Relaxed structures: P63/mmc TaS2(0001) on P6/mmm NbB2(10-11)

7 cells of TaS2(0001) on 5 of NbB2(10-11), with [1-540] along [10-1-2]; the film is strained by +1.8% and −2.9% in the plane and +0.4% along its normal. The learned potential PET-MAD placed the film on the substrate, for up to three pairs of terminations. DFT then relaxed up to 6 Å on each side of the interface, with the rest of the substrate held and the rest of the film rigid, and the same atoms of each slab alone.

The interface (60 B, 30 Nb, 28 S and 14 Ta atoms), relaxed in r2SCAN+rVV10:
132
Lattice="0 8.5368 0 -7.7456 -4.2684 0 0 0 35.84" pbc="T T F"
B -7.744 -2.355 6.756
B -4.646 -2.355 6.756
B -6.195 1.913 6.756
B -3.097 1.913 6.756
B -1.547 6.182 6.756
Nb -7.744 0.122 7.146
Nb -4.645 0.122 7.146
Nb -1.547 0.122 7.146
Nb -6.194 4.39 7.146
Nb -3.096 4.39 7.146
B -6.196 -1.725 7.163
B -7.745 2.544 7.163
B -4.646 2.544 7.163
B -1.548 2.544 7.163
B -3.097 6.812 7.163
B -6.196 -0.627 8.785
B -3.097 -0.627 8.785
B -7.745 3.641 8.785
B -4.646 3.641 8.785
B -1.548 3.641 8.785
Nb -7.744 -2.463 9.149
Nb -4.646 -2.463 9.149
Nb -6.195 1.806 9.149
Nb -3.097 1.806 9.149
Nb -1.548 6.074 9.149
B -4.647 -0.053 9.477
B -1.549 -0.053 9.477
B -6.196 4.215 9.477
B -3.098 4.215 9.477
B 0 4.215 9.477
B -6.196 -3.19 10.875
B -4.647 1.079 10.875
B -1.549 1.079 10.875
B -3.098 5.347 10.875
B 0 5.347 10.875
Nb -6.196 -0.776 11.223
Nb -3.097 -0.776 11.223
Nb -4.647 3.492 11.223
Nb -1.548 3.492 11.223
Nb 0.001 7.761 11.223
B -6.196 1.624 11.573
B -3.098 1.624 11.573
B 0 1.624 11.573
B -4.647 5.892 11.573
B -1.549 5.892 11.573
B -4.647 -1.52 12.964
B -6.196 2.748 12.964
B -3.098 2.748 12.964
B 0 2.748 12.964
B -1.549 7.016 12.964
Nb -6.195 -3.369 13.306
Nb -4.655 0.905 13.291
Nb -1.549 0.905 13.29
Nb -3.096 5.161 13.31
Nb -0.005 5.168 13.302
B -6.197 -0.951 13.666
B -3.102 -0.953 13.668
B -4.656 3.315 13.662
B -1.553 3.318 13.662
B 0 7.583 13.664
B -6.209 0.212 15.048
B -3.113 0.204 15.043
B -0.006 0.205 15.04
B -4.648 4.482 15.036
B -1.551 4.478 15.053
Nb -3.116 2.62 15.341
Nb -0.001 2.628 15.349
Nb -4.655 -1.644 15.373
Nb -6.213 2.622 15.378
Nb -1.565 6.89 15.381
B -1.558 0.744 15.763
B -4.667 0.75 15.788
B -6.197 5.033 15.77
B -3.096 5.052 15.789
B -0.002 5.051 15.807
B -1.568 1.886 17.246
B -6.191 -2.363 17.269
B -7.73 1.921 17.345
B -4.663 1.886 17.27
B -3.069 6.185 17.326
Nb -3.116 0.08 17.442
Nb -0.005 0.118 17.408
Nb -4.636 4.315 17.361
Nb -1.577 4.268 17.419
Nb -6.231 0.033 17.451
B -3.118 2.476 17.662
B -0.018 2.489 17.684
B -4.635 -1.887 17.988
B -6.155 2.472 17.966
B -1.504 6.678 18.053
S -4.555 -2.485 19.946
S -5.709 2.818 19.94
S -2.199 3.579 19.934
S -6.655 -0.124 19.991
S -3.333 0.432 19.986
S -0.07 0.989 19.96
S -1.243 6.563 20.05
Ta -4.13 4.093 21.438
Ta -6.372 -2 21.534
Ta -1.889 1.717 21.511
Ta -3.04 -1.384 21.603
Ta -5.181 1.055 21.559
Ta -7.426 3.491 21.591
Ta -0.763 4.689 21.579
S -4.527 5.9 23.046
S -6.664 -0.148 23.098
S -3.342 0.486 23.093
S -0.088 1.073 23.087
S -5.558 2.914 23.064
S -2.315 3.538 23.053
S -1.179 6.55 23.107
S -4.885 -0.679 26.021
S -1.566 -0.07 26.021
S -7.098 1.76 26.021
S -3.779 2.369 26.021
S -0.459 2.979 26.021
S -5.992 4.809 26.021
S -2.672 5.418 26.021
Ta -6.37 -1.881 27.574
Ta -3.051 -1.271 27.574
Ta -5.264 1.168 27.574
Ta -1.944 1.778 27.574
Ta -7.477 3.607 27.574
Ta -4.157 4.217 27.574
Ta -0.838 4.827 27.574
S -4.889 -0.676 29.138
S -1.569 -0.066 29.138
S -7.102 1.764 29.138
S -3.782 2.373 29.138
S -0.463 2.983 29.138
S -5.995 4.812 29.138
S -2.676 5.422 29.138

The strained slab of P63/mmc TaS2(0001) alone (28 S and 14 Ta atoms), relaxed in r2SCAN+rVV10:
42
Lattice="0 8.5368 0 -7.7456 -4.2684 0 0 0 22.4" pbc="T T F"
S -6.716 -0.122 6.593
S -3.395 0.489 6.593
S -0.076 1.097 6.595
S -5.608 2.927 6.592
S -2.289 3.539 6.593
S -4.503 5.976 6.592
S -1.185 6.588 6.594
Ta -6.336 -1.955 8.155
Ta -3.025 -1.345 8.156
Ta -5.232 1.092 8.155
Ta -1.915 1.707 8.156
Ta -7.441 3.529 8.155
Ta -4.128 4.141 8.155
Ta -0.804 4.753 8.155
S -6.718 -0.12 9.71
S -3.396 0.491 9.711
S -0.078 1.099 9.708
S -5.609 2.928 9.711
S -2.291 3.541 9.711
S -4.504 5.977 9.711
S -1.186 6.59 9.709
S -4.919 -0.681 12.688
S -1.6 -0.071 12.688
S -7.132 1.758 12.688
S -3.813 2.368 12.688
S -0.493 2.978 12.688
S -6.026 4.807 12.688
S -2.706 5.417 12.688
Ta -6.404 -1.882 14.24
Ta -3.085 -1.272 14.24
Ta -5.298 1.167 14.24
Ta -1.978 1.777 14.24
Ta -7.511 3.606 14.24
Ta -4.191 4.216 14.24
Ta -0.872 4.825 14.24
S -4.923 -0.677 15.805
S -1.603 -0.067 15.805
S -7.136 1.762 15.805
S -3.816 2.372 15.805
S -0.497 2.982 15.805
S -6.029 4.811 15.805
S -2.71 5.421 15.805
